Relaxed crystal structures

Li3Ni4MnO8 (C2/m), relaxed in r2SCAN:
{"group": "C2/m", "cell": {"a": 10.063, "b": 5.77, "c": 5.804, "beta": 125.21}, "sites": [["Li", "2a", 0, 0, 0], ["Li", "4e", 0.25, 0.25, 0], ["Ni", "2b", 0, 0.5, 0], ["Ni", "2c", 0, 0, 0.5], ["Ni", "4f", 0.25, 0.25, 0.5], ["Mn", "2d", 0, 0.5, 0.5], ["O", "4i", 0.2494, 0, 0.7277], ["O", "4i", 0.2656, 0, 0.28], ["O", "8j", 0.0022, 0.2664, 0.7363]]}

K4NiO4 (I-42m), relaxed in r2SCAN:
{"group": "I-42m", "cell": {"a": 8.765, "c": 5.656}, "sites": [["K", "8i", 0.174, 0.174, 0.353], ["Ni", "2a", 0, 0, 0], ["O", "8i", 0.1173, 0.1173, 0.8088]]}

Cs2NiO2 (I4/mmm), relaxed in r2SCAN:
{"group": "I4/mmm", "cell": {"a": 4.401, "c": 13.567}, "sites": [["Ni", "2a", 0, 0, 0], ["O", "4e", 0, 0, 0.1241], ["Cs", "4e", 0, 0, 0.3495]]}

Cs2NiO3 (Cmcm), relaxed in r2SCAN:
{"group": "Cmcm", "cell": {"a": 13.401, "b": 6.641, "c": 5.975}, "sites": [["Cs", "8g", 0.1499, 0.2606, 0.25], ["Ni", "4c", 0, 0.8302, 0.25], ["O", "4a", 0, 0, 0], ["O", "8g", 0.1153, 0.7127, 0.25]]}

K2NiO3 (Cmcm), relaxed in r2SCAN:
{"group": "Cmcm", "cell": {"a": 11.999, "b": 6.213, "c": 5.655}, "sites": [["K", "8g", 0.1484, 0.2544, 0.25], ["Ni", "4c", 0, 0.8076, 0.25], ["O", "4a", 0, 0, 0], ["O", "8g", 0.1291, 0.6856, 0.25]]}

Cs2NiO3 (C2/c), relaxed in r2SCAN:
{"group": "C2/c", "cell": {"a": 6.585, "b": 11.772, "c": 7.874, "beta": 103.97}, "sites": [["Cs", "4a", 0, 0, 0], ["Cs", "4e", 0, 0.3371, 0.75], ["Ni", "4e", 0, 0.3314, 0.25], ["O", "4e", 0, 0.1863, 0.25], ["O", "8f", 0.1868, 0.4027, 0.1744]]}

Cs4Ni2Co2O9 (P-3m1), relaxed in r2SCAN:
{"group": "P-3m1", "cell": {"a": 5.817, "c": 12.273}, "sites": [["O", "1a", 0, 0, 0], ["Ni", "2c", 0, 0, 0.1465], ["O", "6i", 0.1703, 0.8297, 0.191], ["Co", "2d", "1/3", "2/3", 0.2459], ["O", "2d", "1/3", "2/3", 0.386], ["Cs", "2d", "1/3", "2/3", 0.9331], ["Cs", "2d", "1/3", "2/3", 0.6207]]}

Cs3NiCoO5 (P3m1), relaxed in r2SCAN:
{"group": "P3m1", "cell": {"a": 5.801, "c": 8.135}, "sites": [["Cs", "1a", 0, 0, 0], ["Cs", "1b", "1/3", "2/3", 0.4189], ["Cs", "1c", "2/3", "1/3", 0.7497], ["Ni", "1b", "1/3", "2/3", 1.0009], ["Co", "1c", "2/3", "1/3", 0.1822], ["O", "3d", 0.5013, 0.4987, 0.0982], ["O", "1b", "1/3", "2/3", 0.7877], ["O", "1c", "2/3", "1/3", 0.3949]]}

K4NiO4 (P42/nmc), relaxed in r2SCAN:
{"group": "P4_2/nmc", "origin": 1, "cell": {"a": 7.374, "c": 5.826}, "sites": [["Ni", "2a", 0, 0, 0], ["O", "8g", 0, 0.2038, 0.1753], ["K", "8g", 0, 0.2807, 0.6346]]}

Cs6Ni2O7 (C2/m), relaxed in r2SCAN:
{"group": "C2/m", "cell": {"a": 11.877, "b": 9.164, "c": 6.562, "beta": 100.8}, "sites": [["O", "2a", 0, 0, 0], ["Ni", "4i", 0.1387, 0, 0.1879], ["O", "4i", 0.2504, 0, 0.0262], ["O", "8j", 0.1458, 0.1671, 0.3223], ["Cs", "8j", 0.1102, 0.2378, 0.7872], ["Cs", "4i", 0.3307, 0, 0.6456]]}

Cs4K2Ni2O7 (C2/m), relaxed in r2SCAN:
{"group": "C2/m", "cell": {"a": 12.407, "b": 8.318, "c": 6.468, "beta": 100.96}, "sites": [["O", "2a", 0, 0, 0], ["Ni", "4i", 0.1343, 0, 0.1864], ["O", "4i", 0.2333, 0, 0.0075], ["O", "8j", 0.1444, 0.1829, 0.3263], ["Cs", "8j", 0.1042, 0.2597, 0.7825], ["K", "4i", 0.2911, 0, 0.6374]]}

Cs2K2NiO4 (Pmmn), relaxed in r2SCAN:
{"group": "Pmmn", "origin": 1, "cell": {"a": 7.902, "b": 7.334, "c": 6.809}, "sites": [["Ni", "2a", 0, 0, 0.2966], ["O", "4e", 0, 0.2016, 0.4563], ["O", "4f", 0.1934, 0, 0.1563], ["Cs", "4e", 0, 0.2575, 0.8891], ["K", "4f", 0.2935, 0, 0.5563]]}

Cs3NiO3 (P21/m), relaxed in r2SCAN:
{"group": "P2_1/m", "cell": {"a": 8.439, "b": 6.044, "c": 8.468, "beta": 120.64}, "sites": [["Cs", "2e", 0.3606, 0.25, 0.2769], ["Cs", "2e", 0.7351, 0.25, 0.0996], ["Cs", "2e", 0.9032, 0.25, 0.6227], ["Ni", "2e", 0.3409, 0.25, 0.6773], ["O", "2e", 0.552, 0.25, 0.6855], ["O", "2e", 0.3057, 0.25, 0.8626], ["O", "2e", 0.1388, 0.25, 0.4494]]}

Cs4Ni2O5 (C2/m), relaxed in r2SCAN:
{"group": "C2/m", "cell": {"a": 6.295, "b": 13.463, "c": 6.287, "beta": 91.5}, "sites": [["Cs", "8j", 0.2447, 0.3482, 0.7448], ["Ni", "4i", 0.206, 0, 0.7949], ["O", "2a", 0, 0, 0], ["O", "8j", 0.2323, 0.38, 0.266]]}

Cs3NiCoO5 (P21/m), relaxed in r2SCAN:
{"group": "P2_1/m", "cell": {"a": 12.006, "b": 5.599, "c": 6.818, "beta": 92.18}, "sites": [["Cs", "2e", 0.1301, 0.25, 0.3478], ["Cs", "2e", 0.7857, 0.25, 0.286], ["Cs", "2e", 0.3873, 0.25, 1.0013], ["Co", "2e", 0.0297, 0.25, 0.8472], ["Ni", "2e", 0.4997, 0.25, 0.502], ["O", "2a", 0, 0, 0], ["O", "2e", 0.1722, 0.25, 0.7979], ["O", "2e", 0.9442, 0.25, 0.6337], ["O", "4f", 0.523, 0.0029, 0.3341]]}

CsNa2NiO3 (Pmmn), relaxed in r2SCAN:
{"group": "Pmmn", "origin": 1, "cell": {"a": 6.492, "b": 6.072, "c": 6.018}, "sites": [["Ni", "2a", 0, 0, 0.2023], ["O", "4e", 0, 0.235, 0.3797], ["O", "2a", 0, 0, 0.9165], ["Na", "4f", 0.2333, 0, 0.6155], ["Cs", "2b", 0, 0.5, 0.8874]]}

Cs2KNiO3 (P21/m), relaxed in r2SCAN:
{"group": "P2_1/m", "cell": {"a": 7.806, "b": 5.843, "c": 8.517, "beta": 119.36}, "sites": [["Cs", "2e", 0.3505, 0.25, 0.2656], ["Cs", "2e", 0.7484, 0.25, 0.0949], ["K", "2e", 0.8991, 0.25, 0.5969], ["Ni", "2e", 0.3395, 0.25, 0.6666], ["O", "2e", 0.5669, 0.25, 0.6752], ["O", "2e", 0.2862, 0.25, 0.8427], ["O", "2e", 0.1273, 0.25, 0.4428]]}

Cs3NiO3 (C2/m), relaxed in r2SCAN:
{"group": "C2/m", "cell": {"a": 7.768, "b": 11.997, "c": 7.154, "beta": 104.94}, "sites": [["Cs", "4g", 0, 0.2544, 0], ["Cs", "4h", 0, 0.1931, 0.5], ["Cs", "4i", 0.623, 0, 0.3295], ["Ni", "4i", 0.1601, 0, 0.1508], ["O", "4i", 0.0939, 0, 0.8699], ["O", "8j", 0.2747, 0.1247, 0.2679]]}

Cs3NiO3 (Cmcm), relaxed in r2SCAN:
{"group": "Cmcm", "cell": {"a": 9.682, "b": 11.85, "c": 6.101}, "sites": [["Cs", "8g", 0.2951, 0.1149, 0.25], ["Cs", "4c", 0, 0.8923, 0.25], ["Ni", "4c", 0, 0.2933, 0.25], ["O", "4c", 0, 0.1378, 0.25], ["O", "8g", 0.1649, 0.3506, 0.25]]}
